Relaxed crystal structures

DyAlO3 (P63/mmc), relaxed in r2SCAN:
{"group": "P6_3/mmc", "cell": {"a": 3.46, "c": 11.337}, "sites": [["Dy", "2a", 0, 0, 0], ["Al", "2c", "1/3", "2/3", 0.25], ["O", "2b", 0, 0, 0.25], ["O", "4f", "1/3", "2/3", 0.0915]]}

DyBO3 (C2/c), relaxed in r2SCAN:
{"group": "C2/c", "cell": {"a": 11.313, "b": 6.541, "c": 9.549, "beta": 112.86}, "sites": [["Dy", "4c", 0.25, 0.25, 0], ["Dy", "8f", 0.0855, 0.2441, 0.4993], ["B", "4e", 0, 0.8236, 0.25], ["B", "8f", 0.1197, 0.4625, 0.2469], ["O", "4e", 0, 0.3659, 0.25], ["O", "8f", 0.0483, 0.0667, 0.8919], ["O", "8f", 0.1079, 0.3088, 0.748], ["O", "8f", 0.1256, 0.4082, 0.1029], ["O", "8f", 0.2223, 0.4076, 0.3885]]}

DyYO2S (P3m1), relaxed in r2SCAN:
{"group": "P3m1", "cell": {"a": 3.789, "c": 6.592}, "sites": [["Dy", "1b", "1/3", "2/3", 0.283], ["Y", "1c", "2/3", "1/3", 0.717], ["O", "1b", "1/3", "2/3", 0.6281], ["O", "1c", "2/3", "1/3", 0.37], ["S", "1a", 0, 0, -0.0003]]}

DyLuO2S (P3m1), relaxed in r2SCAN:
{"group": "P3m1", "cell": {"a": 3.745, "c": 6.527}, "sites": [["Dy", "1b", "1/3", "2/3", 0.287], ["Lu", "1c", "2/3", "1/3", 0.7209], ["O", "1b", "1/3", "2/3", 0.6367], ["O", "1c", "2/3", "1/3", 0.3786], ["S", "1a", 0, 0, 0]]}

Dy2O2Se (P-3m1), relaxed in r2SCAN:
{"group": "P-3m1", "cell": {"a": 3.824, "c": 6.787}, "sites": [["Dy", "2d", "1/3", "2/3", 0.2911], ["O", "2d", "1/3", "2/3", 0.6253], ["Se", "1a", 0, 0, 0]]}

Dy3LuO6 (Ia-3), relaxed in r2SCAN:
{"group": "Ia-3", "cell": {"a": 10.54}, "sites": [["Lu", "8b", 0.25, 0.25, 0.25], ["Dy", "24d", 0.9665, 0, 0.25], ["O", "48e", 0.3894, 0.1534, 0.3789]]}

DyInO3 (R-3), relaxed in r2SCAN:
{"group": "R-3", "cell": {"a": 5.644, "c": 14.809}, "sites": [["Dy", "6c", 0, 0, 0.3611], ["In", "6c", 0, 0, 0.1456], ["O", "18f", 0.3009, 0.0122, 0.2488]]}
